Relaxed point defects in Ga3AlN4 (Pm)

Each is one defect in a periodic cell, named by the atoms that it adds and removes. Nearby atoms may have rearranged, and its site needn't be the most stable one. Unless it was free, the lattice is the bulk crystal's, which may come from another functional.

Os in place of one Ga atom (Al8Ga23N32Os, charge -1), loosely relaxed in r2SCAN:
64
Lattice="-5.1353 6.3268 -5.4771 -5.1353 -6.3268 -5.4771 -5.1427 6.3268 5.4768" pbc="T T T"
Ga -10.295 1.554 -8.289
N -8.331 -1.603 -8.245
N -8.33 1.604 -8.245
Ga -7.719 0 -7.323
N -10.904 3.15 -7.321
Ga -7.715 3.181 -7.298
Ga -5.157 -3.225 -5.475
Ga -5.155 0 -5.482
Ga -10.276 3.137 -5.48
Ga -5.157 3.226 -5.475
Ga -10.383 6.327 -5.474
N -8.311 0 -5.448
N -8.32 3.17 -5.446
N -12.968 6.328 -5.402
N -8.416 6.327 -5.441
N -5.884 -4.808 -4.614
Al -7.719 -1.596 -4.597
N -5.831 -1.597 -4.591
N -10.975 1.567 -4.571
Al -7.72 1.597 -4.597
N -5.832 1.597 -4.591
N -10.935 4.692 -4.553
Al -7.756 4.781 -4.594
N -5.885 4.809 -4.615
Al -12.823 4.672 -4.532
N -8.344 -1.606 -2.826
Ga -5.15 -1.59 -2.77
N -3.202 -1.578 -2.793
N -8.345 1.605 -2.826
Ga -5.149 1.591 -2.77
N -3.202 1.578 -2.793
N -8.326 4.749 -2.786
Ga -5.159 4.773 -2.812
N -8.325 7.904 -2.786
Ga -10.306 1.558 -2.726
Ga -10.269 4.732 -2.746
Ga -10.269 7.922 -2.746
Ga -7.734 0 -1.917
N -5.774 0.001 -1.874
Ga -2.61 0 -1.79
Ga -2.579 3.146 -1.821
N -10.908 3.161 -1.83
Ga -7.72 3.166 -1.835
N -5.768 3.178 -1.844
N -10.907 6.327 -1.844
Ga -7.711 6.327 -1.83
N -5.763 6.327 -1.825
N -10.907 9.493 -1.83
Ga -7.72 9.487 -1.835
Os -9.726 0.001 -0.019
N -8.321 3.189 0.037
Ga -5.141 3.19 -0.002
N -3.184 3.157 0.032
N -8.332 6.327 0.031
Ga -5.143 6.327 0.002
N -8.322 9.464 0.037
Al -2.62 1.546 0.883
N -5.799 1.635 0.925
Al -7.687 1.655 0.945
Al -7.73 4.763 0.904
N -5.84 4.761 0.906
Al -7.731 7.891 0.904
Ga -5.171 4.769 2.75
N -5.835 6.326 3.688

Os in place of one Ga atom (Al8Ga23N32Os, charge +1), loosely relaxed in r2SCAN:
64
Lattice="-5.1353 6.3268 -5.4771 -5.1353 -6.3268 -5.4771 -5.1427 6.3268 5.4768" pbc="T T T"
N -8.309 -1.583 -8.271
Os -10.432 1.583 -8.251
N -8.371 1.583 -8.267
Ga -7.712 -0.005 -7.306
N -10.906 3.222 -7.282
Ga -7.713 3.171 -7.306
Ga -5.146 0.009 -5.476
Ga -5.147 3.158 -5.477
N -13.438 6.324 -5.452
N -8.32 6.324 -5.451
Ga -10.244 -0.008 -5.429
N -8.296 -0.001 -5.439
Ga -10.244 3.174 -5.429
N -8.295 3.167 -5.439
N -5.838 -4.743 -4.669
Al -7.708 -1.587 -4.578
N -5.816 -1.586 -4.58
N -10.957 1.583 -4.589
Al -7.703 1.583 -4.575
N -5.818 1.584 -4.574
Al -12.848 4.744 -4.579
N -10.961 4.748 -4.583
Al -7.71 4.754 -4.578
N -5.818 4.753 -4.581
N -8.332 -1.573 -2.798
N -3.173 -1.578 -2.794
Ga -5.109 -1.534 -2.777
Ga -10.274 1.583 -2.765
N -8.326 1.583 -2.797
Ga -5.127 1.583 -2.765
N -3.179 1.583 -2.794
N -8.333 4.74 -2.797
Ga -5.109 4.7 -2.778
Ga -10.285 4.753 -2.767
Ga -10.249 7.909 -2.762
N -8.252 7.91 -2.791
Ga -7.709 0.008 -1.845
N -5.76 0.009 -1.834
Ga -2.57 0.005 -1.836
N -10.9 3.167 -1.849
Ga -7.71 3.158 -1.845
N -5.76 3.158 -1.835
Ga -2.57 3.162 -1.836
N -10.894 6.343 -1.842
Ga -7.749 6.294 -1.81
N -5.771 6.271 -1.805
N -10.894 9.477 -1.843
Ga -7.749 9.527 -1.81
Ga -5.149 0.002 -0.001
Ga -10.249 3.202 -0.044
N -8.303 3.169 0.026
Ga -5.149 3.164 -0.002
N -3.185 3.17 0.026
N -8.324 6.327 0.044
N -8.325 9.492 0.044
Al -7.725 1.582 0.886
N -5.824 1.583 0.915
Al -2.615 1.584 0.862
Al -7.712 4.748 0.898
N -5.825 4.745 0.894
Al -7.716 7.91 0.899
Ga -5.149 4.741 2.71
N -5.765 6.326 3.628
Ga -5.114 6.291 5.433

Os in place of one Ga atom (Al8Ga23N32Os, charge +3, atomic moments summing to 1.8 μB), loosely relaxed in r2SCAN:
64
Lattice="-5.1353 6.3268 -5.4771 -5.1353 -6.3268 -5.4771 -5.1427 6.3268 5.4768" pbc="T T T"
N -8.316 -1.581 -8.274
N -8.421 1.583 -8.272
Os -10.335 1.583 -8.241
Ga -7.686 -0.068 -7.271
N -10.878 3.144 -7.331
Ga -7.686 3.233 -7.272
Ga -5.141 0.021 -5.477
Ga -5.141 3.145 -5.477
N -13.446 6.324 -5.45
Ga -10.243 0 -5.391
N -8.306 0.002 -5.444
Ga -10.243 3.166 -5.392
N -8.306 3.165 -5.444
N -8.307 6.328 -5.448
N -5.801 -4.743 -4.561
Al -7.713 -1.589 -4.576
N -5.822 -1.579 -4.583
N -10.961 1.583 -4.584
Al -7.7 1.584 -4.57
N -5.818 1.583 -4.573
Al -12.844 4.744 -4.585
N -10.957 4.743 -4.59
N -5.822 4.745 -4.583
Al -7.713 4.756 -4.576
N -8.325 -1.575 -2.794
N -3.18 -1.579 -2.797
Ga -5.105 -1.497 -2.805
Ga -10.268 1.583 -2.755
N -8.325 1.583 -2.796
Ga -5.131 1.583 -2.761
N -3.188 1.583 -2.796
Ga -10.283 4.745 -2.768
N -8.325 4.742 -2.794
Ga -5.105 4.663 -2.805
Ga -10.277 7.91 -2.769
N -8.295 7.91 -2.791
N -5.742 6.35 -1.854
Ga -7.71 0.009 -1.848
N -5.762 -0.001 -1.827
Ga -2.574 0.017 -1.835
Ga -2.575 3.149 -1.835
N -10.905 3.161 -1.839
Ga -7.71 3.158 -1.848
N -5.762 3.167 -1.827
N -10.901 6.338 -1.846
Ga -7.811 6.308 -1.819
N -10.901 9.481 -1.846
Ga -7.811 9.512 -1.82
Ga -10.241 3.247 -0.058
Ga -10.241 12.573 -0.058
Ga -5.138 0 -0.001
N -8.311 3.169 0.027
Ga -5.138 3.166 -0.001
N -3.171 3.166 0.029
N -8.314 6.328 0.036
N -8.314 9.492 0.035
Al -7.704 1.583 0.825
N -5.83 1.583 0.908
Al -2.654 1.584 0.878
Al -7.708 4.749 0.892
N -5.821 4.75 0.887
Al -7.719 7.91 0.903
Ga -5.147 4.749 2.709
N -5.769 6.333 3.638

Os in place of one Ga atom (Al8Ga23N32Os, charge -3, atomic moments summing to 1.7 μB), loosely relaxed in r2SCAN:
64
Lattice="-5.1353 6.3268 -5.4771 -5.1353 -6.3268 -5.4771 -5.1427 6.3268 5.4768" pbc="T T T"
N -8.594 -2.005 -8.631
N -8.338 1.657 -8.278
Ga -10.232 1.564 -8.22
Os -7.801 -0.546 -7.561
Ga -12.821 3.16 -7.372
Ga -7.688 3.139 -7.31
N -10.877 3.173 -7.329
Ga -7.646 -3.057 -7.219
Ga -10.223 0.016 -5.503
Ga -10.246 3.151 -5.498
Ga -5.135 0.038 -5.437
N -8.291 3.179 -5.441
N -8.308 6.331 -5.444
N -8.326 0.072 -5.327
Al -7.699 -1.548 -4.706
N -10.915 4.734 -4.655
N -5.817 -4.753 -4.57
N -5.798 -1.579 -4.567
N -10.958 1.601 -4.577
Al -7.68 1.604 -4.585
Al -12.805 4.774 -4.646
Al -7.759 4.756 -4.555
N -5.885 4.779 -4.596
N -5.783 1.643 -4.536
N -8.283 -1.579 -2.84
Ga -5.114 -1.571 -2.759
N -3.163 -1.566 -2.766
Ga -10.236 1.573 -2.777
N -8.292 1.61 -2.799
N -8.402 4.757 -2.782
N -8.331 7.906 -2.802
N -3.139 1.593 -2.741
Ga -5.087 1.658 -2.729
Ga -10.513 4.802 -2.711
Ga -5.221 4.793 -2.727
Ga -10.291 7.928 -2.736
Ga -7.687 0.014 -1.892
N -5.732 0.032 -1.852
Ga -2.545 0.014 -1.829
N -10.817 3.088 -1.801
Ga -7.762 3.194 -1.816
N -5.816 3.184 -1.789
Ga -7.811 6.33 -1.801
N -5.873 6.375 -1.805
N -10.877 9.536 -1.826
N -10.795 6.431 -1.747
N -8.274 9.482 -0.066
Ga -10.273 0.001 -0.003
N -8.312 0.018 -0.041
Ga -5.13 0.016 -0.007
Ga -10.245 3.158 0.024
Ga -5.147 3.169 0.018
Ga -10.238 9.541 0.017
N -3.205 3.104 0.118
N -8.291 3.166 0.067
N -8.305 6.342 0.103
N -5.826 1.578 0.907
Al -2.572 1.561 0.923
Al -7.703 4.752 0.927
N -5.818 4.761 0.903
Al -7.708 7.953 0.925
Al -7.71 1.536 0.954
Ga -5.095 4.756 2.701
N -5.738 6.324 3.632

Os in place of one Ga atom (Al8Ga23N32Os, charge -2, atomic moments summing to 0.9 μB), loosely relaxed in r2SCAN:
64
Lattice="-5.1353 6.3268 -5.4771 -5.1353 -6.3268 -5.4771 -5.1427 6.3268 5.4768" pbc="T T T"
N -8.573 -1.862 -8.634
N -8.32 1.631 -8.274
Ga -10.224 1.579 -8.221
Os -7.795 -0.581 -7.467
Ga -12.833 3.156 -7.379
Ga -7.699 3.15 -7.314
N -10.885 3.177 -7.319
Ga -7.641 -3.068 -7.2
Ga -10.21 0.024 -5.496
Ga -10.259 3.159 -5.487
Ga -5.108 -3.168 -5.447
Ga -5.138 0.028 -5.426
N -8.271 0.077 -5.379
N -8.305 3.184 -5.444
N -8.314 6.332 -5.445
Al -7.689 -1.563 -4.693
Al -12.822 4.761 -4.717
N -5.821 -4.754 -4.562
N -5.796 -1.583 -4.561
N -10.952 1.595 -4.576
Al -7.669 1.622 -4.587
N -10.938 4.745 -4.613
Al -7.76 4.758 -4.572
N -5.884 4.766 -4.606
N -5.777 1.638 -4.539
N -8.293 -1.572 -2.841
Ga -5.115 -1.572 -2.756
N -3.165 -1.557 -2.776
Ga -10.243 1.572 -2.773
N -8.298 1.601 -2.81
N -8.368 4.767 -2.776
Ga -5.273 4.774 -2.755
N -8.353 7.885 -2.783
Ga -5.089 1.639 -2.731
N -3.139 1.627 -2.748
Ga -10.406 4.779 -2.71
Ga -10.319 7.912 -2.734
Ga -7.687 0.016 -1.893
N -5.733 0.025 -1.842
Ga -2.552 0.025 -1.829
N -10.81 3.104 -1.805
Ga -7.753 3.177 -1.818
N -5.8 3.178 -1.801
Ga -7.763 6.339 -1.791
N -5.827 6.366 -1.81
N -10.886 9.527 -1.833
N -10.878 6.386 -1.742
N -8.286 9.477 -0.06
Ga -10.28 0.005 -0.005
N -8.315 0.025 -0.041
Ga -5.134 0.018 0.001
Ga -5.145 3.165 0.023
Ga -10.252 9.526 0
N -3.207 3.096 0.133
N -8.294 3.173 0.059
N -8.312 6.343 0.087
Al -7.717 1.559 0.935
N -5.836 1.577 0.908
Al -2.58 1.552 0.935
Al -7.699 4.759 0.92
N -5.809 4.77 0.895
Al -7.705 7.945 0.919
Ga -5.107 4.755 2.702
N -5.744 6.326 3.634

Os in place of one Ga atom (Al8Ga23N32Os, atomic moments summing to 0.8 μB), loosely relaxed in r2SCAN:
64
Lattice="-5.1353 6.3268 -5.4771 -5.1353 -6.3268 -5.4771 -5.1427 6.3268 5.4768" pbc="T T T"
N -8.333 -1.641 -8.372
N -8.333 1.643 -8.374
Ga -10.274 1.608 -8.277
Ga -7.692 -3.161 -7.323
N -10.893 3.162 -7.315
Ga -7.693 3.162 -7.323
Os -7.899 0.003 -7.192
Ga -5.149 0.001 -5.481
Ga -10.266 3.155 -5.484
N -8.304 3.156 -5.451
N -13.446 6.327 -5.47
N -8.309 6.327 -5.46
N -8.343 0.001 -5.22
N -5.836 -4.746 -4.604
N -5.804 -1.588 -4.569
N -10.974 1.598 -4.568
N -5.804 1.589 -4.569
Al -12.829 4.744 -4.637
N -10.944 4.744 -4.6
N -5.836 4.747 -4.605
Al -7.722 4.752 -4.594
Al -7.685 -1.615 -4.528
Al -7.685 1.617 -4.528
N -8.322 -1.607 -2.764
Ga -5.127 -1.58 -2.754
N -3.181 -1.576 -2.793
Ga -10.271 1.592 -2.758
N -8.322 1.608 -2.764
Ga -5.128 1.581 -2.754
N -3.182 1.577 -2.793
Ga -5.14 4.72 -2.8
Ga -10.3 4.759 -2.766
N -8.322 4.77 -2.798
Ga -10.3 7.896 -2.766
N -8.322 7.884 -2.797
Ga -7.711 0.001 -1.852
N -5.76 0 -1.842
Ga -2.558 0.001 -1.84
N -10.892 3.17 -1.838
Ga -7.71 3.19 -1.834
N -5.757 3.166 -1.838
N -10.949 6.327 -1.825
Ga -7.672 6.327 -1.835
N -5.668 6.328 -1.827
N -10.893 9.486 -1.839
Ga -7.711 9.465 -1.834
Ga -10.274 0.001 -0.013
Ga -5.131 0 -0.014
Ga -10.273 3.165 -0.009
N -8.313 3.178 0.016
Ga -5.131 3.173 -0.007
N -3.168 3.172 0.027
N -8.305 6.328 0.017
Ga -10.274 9.49 -0.01
N -8.314 9.477 0.017
Ga -5.165 6.328 0.065
Al -7.694 1.585 0.839
N -5.809 1.584 0.876
Al -2.587 1.576 0.883
Al -7.725 4.742 0.898
N -5.838 4.731 0.909
Al -7.725 7.913 0.898
Ga -5.135 4.736 2.719
N -5.753 6.328 3.631

Os in place of one Ga atom (Al8Ga23N32Os, charge +2, atomic moments summing to 0.9 μB), loosely relaxed in r2SCAN:
64
Lattice="-5.1353 6.3268 -5.4771 -5.1353 -6.3268 -5.4771 -5.1427 6.3268 5.4768" pbc="T T T"
N -8.302 -1.581 -8.277
N -8.396 1.585 -8.275
Os -10.392 1.578 -8.193
Ga -7.694 -0.029 -7.292
N -10.883 3.207 -7.326
Ga -7.696 3.195 -7.293
N -13.439 6.327 -5.455
N -8.31 6.328 -5.452
Ga -10.241 -0.007 -5.409
N -8.3 0.002 -5.446
Ga -10.243 3.176 -5.414
N -8.302 3.167 -5.446
N -5.824 -4.737 -4.593
Al -7.705 -1.587 -4.582
N -5.813 -1.579 -4.591
N -10.956 1.585 -4.596
Al -7.698 1.585 -4.577
N -5.814 1.586 -4.579
Al -12.842 4.748 -4.587
N -10.955 4.747 -4.59
Al -7.707 4.757 -4.584
N -5.815 4.751 -4.592
N -8.325 -1.57 -2.8
N -3.166 -1.576 -2.799
Ga -5.096 -1.503 -2.804
Ga -10.267 1.586 -2.764
N -8.322 1.585 -2.802
Ga -5.123 1.584 -2.767
N -3.178 1.584 -2.8
Ga -10.281 4.747 -2.768
N -8.323 4.74 -2.801
Ga -5.096 4.668 -2.807
Ga -10.258 7.912 -2.77
N -8.265 7.911 -2.789
N -10.892 6.343 -1.851
N -10.893 9.48 -1.851
Ga -7.705 0.012 -1.848
N -5.756 0.008 -1.834
Ga -2.566 0.013 -1.837
N -10.896 3.163 -1.842
Ga -7.705 3.157 -1.847
N -5.756 3.161 -1.834
Ga -2.566 3.156 -1.837
Ga -7.781 6.297 -1.82
N -5.741 6.286 -1.843
Ga -7.777 9.526 -1.82
Ga -10.244 -0.038 -0.042
Ga -5.139 0.007 -0.004
Ga -10.241 3.21 -0.042
N -8.301 3.17 0.023
Ga -5.139 3.164 -0.003
N -3.174 3.169 0.025
Ga -10.282 6.343 -0.007
N -8.312 6.328 0.033
Ga -10.283 9.481 -0.008
N -8.313 9.495 0.033
Al -7.72 1.584 0.861
N -5.826 1.585 0.91
Al -2.621 1.585 0.87
Al -7.705 4.747 0.892
N -5.818 4.748 0.889
Al -7.715 7.912 0.896
Ga -5.146 4.75 2.711
N -5.761 6.335 3.636

Os in place of one Ga atom (Al8Ga23N32Os, charge +3, atomic moments summing to 1.8 μB), relaxed in HSE06:
64
Lattice="-5.1353 6.3268 -5.4771 -5.1353 -6.3268 -5.4771 -5.1427 6.3268 5.4768" pbc="T T T"
N -8.314 -1.581 -8.259
N -8.315 1.581 -8.259
Ga -10.231 1.581 -8.137
Ga -7.686 0 -7.298
N -10.894 3.16 -7.319
Ga -7.703 3.17 -7.305
Ga -10.264 0 -5.468
Ga -10.28 3.166 -5.482
N -8.311 3.163 -5.45
N -8.294 6.327 -5.45
N -8.309 0 -5.449
N -13.563 6.327 -5.448
N -5.795 -4.783 -4.607
Al -7.712 -1.58 -4.592
N -5.817 -1.587 -4.57
N -10.953 1.578 -4.576
Al -7.712 1.58 -4.592
N -5.817 1.587 -4.57
Al -7.797 4.734 -4.572
N -10.963 4.754 -4.586
N -5.794 4.783 -4.607
Al -12.838 4.68 -4.541
N -8.32 -1.586 -2.79
Ga -5.135 -1.589 -2.761
N -3.178 -1.586 -2.79
N -8.319 1.587 -2.79
Ga -5.135 1.589 -2.761
N -3.178 1.586 -2.79
Ga -10.241 1.664 -2.811
N -8.321 4.745 -2.787
Ga -10.278 4.764 -2.76
Ga -10.278 7.89 -2.761
N -8.321 7.909 -2.787
Ga -5.095 4.747 -2.66
Ga -7.681 0 -1.926
Ga -2.678 0 -1.852
N -5.758 0 -1.826
N -10.898 3.166 -1.836
Ga -7.701 3.172 -1.839
N -5.758 3.168 -1.842
Ga -2.568 3.157 -1.828
N -10.891 6.327 -1.826
Ga -7.719 6.327 -1.828
N -5.765 6.327 -1.832
N -10.898 9.488 -1.835
Ga -7.701 9.482 -1.838
Ga -5.154 0 -0.001
Os -0.057 0 -0.002
N -8.31 3.17 0.026
Ga -5.145 3.16 -0.005
N -3.176 3.164 0.027
Ga -10.238 3.254 -0.046
Ga -10.272 6.327 0.002
N -8.315 6.327 0.028
Ga -10.238 9.4 -0.045
N -8.31 9.483 0.026
Al -7.703 1.647 0.936
N -5.828 1.572 0.891
Al -2.662 1.594 0.905
N -5.818 4.749 0.901
Al -7.712 4.761 0.898
Al -7.712 7.893 0.898
Ga -5.106 4.663 2.665
N -5.737 6.327 3.691

Os in place of one Ga atom (Al8Ga23N32Os, charge +2, atomic moments summing to 0.9 μB), relaxed in HSE06:
64
Lattice="-5.1353 6.3268 -5.4771 -5.1353 -6.3268 -5.4771 -5.1427 6.3268 5.4768" pbc="T T T"
N -8.321 -1.582 -8.262
N -8.321 1.583 -8.262
Ga -10.244 1.59 -8.156
Ga -7.698 0.001 -7.303
N -10.9 3.164 -7.315
Ga -7.708 3.172 -7.31
N -8.318 0 -5.452
Ga -10.289 3.165 -5.477
N -8.321 3.159 -5.452
N -13.549 6.327 -5.457
N -8.267 6.328 -5.447
Os -5.262 6.329 -5.42
N -5.808 -4.715 -4.592
Al -7.718 -1.576 -4.586
N -5.822 -1.58 -4.575
N -10.959 1.578 -4.575
Al -7.719 1.577 -4.587
N -5.823 1.581 -4.575
Al -12.857 4.719 -4.56
Al -7.783 4.722 -4.568
N -5.811 4.717 -4.595
N -10.966 4.76 -4.59
N -8.321 -1.583 -2.791
Ga -5.144 -1.58 -2.761
N -3.192 -1.585 -2.793
Ga -10.252 1.623 -2.791
N -8.322 1.584 -2.792
Ga -5.144 1.581 -2.761
N -3.192 1.587 -2.793
N -8.332 4.744 -2.786
Ga -10.288 4.758 -2.765
Ga -10.288 7.897 -2.765
N -8.331 7.911 -2.786
Ga -5.109 4.738 -2.681
Ga -7.714 0.001 -1.868
Ga -2.628 0.001 -1.864
N -5.764 0.001 -1.824
N -10.901 3.163 -1.842
Ga -7.71 3.166 -1.839
N -5.765 3.164 -1.838
Ga -2.573 3.156 -1.834
N -10.899 6.327 -1.832
Ga -7.724 6.327 -1.832
N -5.769 6.327 -1.841
N -10.9 9.491 -1.842
Ga -7.71 9.489 -1.838
Ga -5.142 0 -0.007
Ga -10.246 3.244 -0.043
N -8.31 3.168 0.025
Ga -5.154 3.162 -0.001
N -3.185 3.169 0.025
Ga -10.278 6.327 -0.002
N -8.318 6.327 0.027
Ga -5.141 6.327 0.004
Ga -10.246 9.411 -0.042
N -8.31 9.487 0.026
Al -7.722 1.61 0.917
N -5.831 1.567 0.886
Al -2.649 1.606 0.909
N -5.823 4.749 0.902
Al -7.718 4.754 0.899
Al -7.718 7.901 0.899
Ga -5.115 4.704 2.686
N -5.772 6.326 3.665

Os in place of one Ga atom (Al8Ga23N32Os, charge +1), loosely relaxed in HSE06:
64
Lattice="-5.1353 6.3268 -5.4771 -5.1353 -6.3268 -5.4771 -5.1427 6.3268 5.4768" pbc="T T T"
N -8.321 -1.581 -8.265
N -8.321 1.582 -8.264
Ga -10.257 1.593 -8.191
Ga -7.711 0 -7.305
N -10.907 3.167 -7.31
Ga -7.715 3.167 -7.309
Ga -5.141 0 -5.477
Ga -10.294 3.17 -5.479
N -8.33 3.159 -5.451
N -13.521 6.327 -5.456
N -8.26 6.327 -5.451
Os -5.286 6.327 -5.468
N -8.325 0 -5.449
N -5.84 -4.701 -4.55
Al -7.724 -1.578 -4.585
N -5.829 -1.578 -4.577
N -10.966 1.584 -4.581
Al -7.724 1.578 -4.585
N -5.829 1.578 -4.577
Al -12.873 4.744 -4.578
Al -7.76 4.72 -4.563
N -5.839 4.702 -4.551
N -10.968 4.759 -4.582
N -8.323 -1.582 -2.793
Ga -5.152 -1.582 -2.76
N -3.2 -1.59 -2.796
Ga -10.261 1.611 -2.789
N -8.323 1.583 -2.793
Ga -5.152 1.583 -2.76
N -3.2 1.591 -2.796
N -8.342 4.744 -2.782
Ga -10.294 4.752 -2.757
Ga -10.294 7.902 -2.757
N -8.342 7.91 -2.781
Ga -5.121 4.735 -2.714
Ga -2.619 0.001 -1.874
Ga -7.724 0 -1.839
N -5.764 0.001 -1.825
N -10.905 3.158 -1.833
Ga -7.719 3.164 -1.834
N -5.772 3.161 -1.833
Ga -2.579 3.161 -1.832
N -10.908 6.327 -1.828
Ga -7.723 6.327 -1.834
N -5.769 6.327 -1.839
N -10.905 9.496 -1.833
Ga -7.718 9.49 -1.834
Ga -5.141 0 -0.002
Ga -10.267 3.205 -0.012
N -8.32 3.164 0.028
Ga -5.16 3.158 -0.002
N -3.195 3.168 0.026
N -8.322 6.327 0.029
Ga -5.15 6.327 0
Ga -10.266 9.449 -0.013
N -8.319 9.49 0.028
Al -7.738 1.583 0.899
N -5.832 1.569 0.895
Al -2.625 1.609 0.914
Al -7.726 4.747 0.895
N -5.832 4.743 0.896
Al -7.725 7.908 0.895
Ga -5.126 4.717 2.688
N -5.785 6.327 3.603

Os in place of one Ga atom (Al8Ga23N32Os, atomic moments summing to 0.8 μB), loosely relaxed in HSE06:
64
Lattice="-5.1353 6.3268 -5.4771 -5.1353 -6.3268 -5.4771 -5.1427 6.3268 5.4768" pbc="T T T"
N -8.32 -1.578 -8.262
N -8.328 1.593 -8.266
Ga -10.275 1.591 -8.246
Ga -7.721 0.012 -7.313
N -10.911 3.172 -7.324
Ga -7.719 3.177 -7.318
N -8.326 0.001 -5.451
N -8.346 3.148 -5.463
Ga -10.306 3.166 -5.495
N -13.469 6.339 -5.462
Os -5.286 6.165 -5.385
N -8.252 6.315 -5.446
N -5.821 -4.672 -4.588
Al -7.721 -1.576 -4.584
N -5.826 -1.572 -4.584
N -10.968 1.591 -4.589
Al -7.722 1.58 -4.587
N -5.828 1.551 -4.582
Al -7.777 4.694 -4.551
Al -12.883 4.758 -4.586
N -10.966 4.762 -4.593
N -5.897 4.541 -4.453
N -8.328 -1.573 -2.797
Ga -5.151 -1.573 -2.767
N -3.196 -1.571 -2.794
Ga -10.266 1.624 -2.776
N -8.319 1.6 -2.801
Ga -5.156 1.59 -2.76
N -3.207 1.596 -2.799
Ga -10.306 4.766 -2.764
N -8.359 4.753 -2.772
Ga -10.29 7.914 -2.768
N -8.336 7.915 -2.799
Ga -5.122 4.731 -2.691
Ga -2.572 0.018 -1.865
Ga -7.734 0.013 -1.836
N -5.763 0.005 -1.827
N -10.91 3.186 -1.845
Ga -7.716 3.173 -1.832
N -5.771 3.154 -1.8
Ga -2.577 3.163 -1.836
N -10.916 6.343 -1.836
Ga -7.726 6.337 -1.839
N -5.775 6.336 -1.836
N -10.908 9.502 -1.841
Ga -7.722 9.497 -1.846
Ga -5.13 0.004 -0.007
Ga -10.273 3.188 -0.023
N -8.316 3.178 0.027
Ga -5.153 3.158 0.018
N -3.191 3.171 0.024
Ga -10.284 6.318 -0.009
N -8.32 6.331 0.028
Ga -5.153 6.337 -0.001
Ga -10.269 9.426 -0.018
N -8.318 9.489 0.022
Al -7.747 1.587 0.893
N -5.833 1.566 0.896
Al -2.579 1.605 0.895
N -5.827 4.75 0.898
Al -7.72 4.751 0.898
Al -7.723 7.913 0.896
Ga -5.139 4.765 2.714
N -5.764 6.383 3.584

Os in place of one Ga atom (Al8Ga23N32Os, charge -1), relaxed in HSE06:
64
Lattice="-5.1353 6.3268 -5.4771 -5.1353 -6.3268 -5.4771 -5.1427 6.3268 5.4768" pbc="T T T"
Ga -10.296 1.554 -8.293
N -8.33 -1.6 -8.248
N -8.33 1.6 -8.246
Ga -7.72 0 -7.323
N -10.903 3.149 -7.321
Ga -7.716 3.178 -7.3
Ga -5.157 -3.23 -5.473
N -8.314 0 -5.451
Ga -5.154 0 -5.48
Ga -10.28 3.139 -5.482
Ga -5.158 3.23 -5.473
Ga -10.376 6.327 -5.476
N -8.325 3.169 -5.45
N -13.011 6.328 -5.422
N -8.405 6.327 -5.444
N -5.878 -4.8 -4.61
Al -7.718 -1.596 -4.596
N -5.824 -1.597 -4.594
N -10.966 1.569 -4.566
Al -7.718 1.596 -4.596
N -5.825 1.598 -4.593
N -10.933 4.697 -4.554
Al -7.747 4.776 -4.589
N -5.879 4.8 -4.61
Al -12.825 4.679 -4.539
N -8.344 -1.601 -2.819
Ga -5.147 -1.594 -2.772
N -3.202 -1.582 -2.789
N -8.344 1.601 -2.82
Ga -5.146 1.594 -2.772
N -3.202 1.582 -2.789
N -8.331 4.749 -2.781
Ga -5.161 4.773 -2.817
N -8.331 7.904 -2.781
Ga -10.308 1.55 -2.718
Ga -10.274 4.733 -2.745
Ga -10.273 7.921 -2.745
Ga -7.717 0 -1.924
N -5.763 0 -1.874
Ga -2.605 0 -1.796
Ga -2.58 3.15 -1.823
N -10.908 3.159 -1.828
Ga -7.718 3.165 -1.836
N -5.767 3.178 -1.844
N -10.909 6.327 -1.84
Ga -7.712 6.327 -1.831
N -5.764 6.327 -1.827
N -10.908 9.494 -1.829
Ga -7.718 9.488 -1.836
Os -9.76 0.001 -0.012
N -8.322 3.189 0.033
Ga -5.144 3.188 -0.005
N -3.189 3.158 0.027
N -8.331 6.327 0.03
Ga -5.147 6.327 0.002
N -8.322 9.465 0.033
Al -7.69 1.649 0.939
N -5.797 1.63 0.923
Al -2.611 1.551 0.888
Al -7.726 4.761 0.907
N -5.831 4.758 0.91
Al -7.726 7.893 0.907
Ga -5.173 4.776 2.759
N -5.835 6.326 3.692

Os in place of one Ga atom (Al8Ga23N32Os, charge -2, atomic moments summing to 0.8 μB), loosely relaxed in HSE06:
64
Lattice="-5.1353 6.3268 -5.4771 -5.1353 -6.3268 -5.4771 -5.1427 6.3268 5.4768" pbc="T T T"
N -8.332 -1.603 -8.254
Ga -10.298 1.561 -8.299
N -8.33 1.605 -8.247
Ga -7.724 -0.001 -7.335
N -10.9 3.156 -7.307
Ga -7.717 3.178 -7.301
Ga -5.145 -3.245 -5.47
N -8.309 0 -5.458
Ga -5.149 0.004 -5.481
Ga -10.284 3.139 -5.473
N -8.333 3.164 -5.456
Ga -5.14 3.256 -5.477
Ga -10.411 6.33 -5.47
N -12.939 6.339 -5.402
N -8.412 6.33 -5.436
N -5.911 -4.712 -4.558
Al -7.704 -1.599 -4.608
N -5.814 -1.584 -4.603
N -10.958 1.565 -4.56
Al -7.706 1.598 -4.604
N -5.815 1.595 -4.604
Al -12.852 4.69 -4.57
N -5.914 4.734 -4.574
Al -7.754 4.768 -4.583
N -10.934 4.687 -4.543
N -8.33 -1.614 -2.841
Ga -5.156 -1.591 -2.776
N -3.208 -1.582 -2.789
N -8.335 1.605 -2.834
Ga -5.155 1.592 -2.777
N -3.206 1.579 -2.79
N -8.34 4.75 -2.772
Ga -5.165 4.771 -2.826
N -8.341 7.899 -2.771
Ga -10.297 1.546 -2.702
Ga -10.28 4.73 -2.743
Ga -10.279 7.923 -2.743
Ga -7.75 -0.007 -1.897
N -5.771 0.001 -1.879
Ga -2.61 -0.002 -1.788
Ga -2.582 3.149 -1.829
N -10.911 3.158 -1.826
Ga -7.715 3.164 -1.837
N -5.766 3.175 -1.838
N -10.913 6.326 -1.841
Ga -7.709 6.326 -1.83
N -5.762 6.328 -1.824
N -10.912 9.492 -1.828
Ga -7.712 9.485 -1.838
Os -9.731 -0.034 -0.069
N -8.31 3.208 0.03
Ga -5.146 3.191 -0.001
N -3.197 3.165 0.015
N -8.324 6.325 0.032
Ga -5.142 6.326 0.005
N -8.306 9.439 0.029
Al -7.712 1.641 0.918
N -5.795 1.647 0.934
Al -2.612 1.566 0.896
Al -7.717 4.763 0.912
N -5.824 4.76 0.914
Al -7.716 7.887 0.911
Ga -5.156 4.775 2.774
N -5.848 6.32 3.66
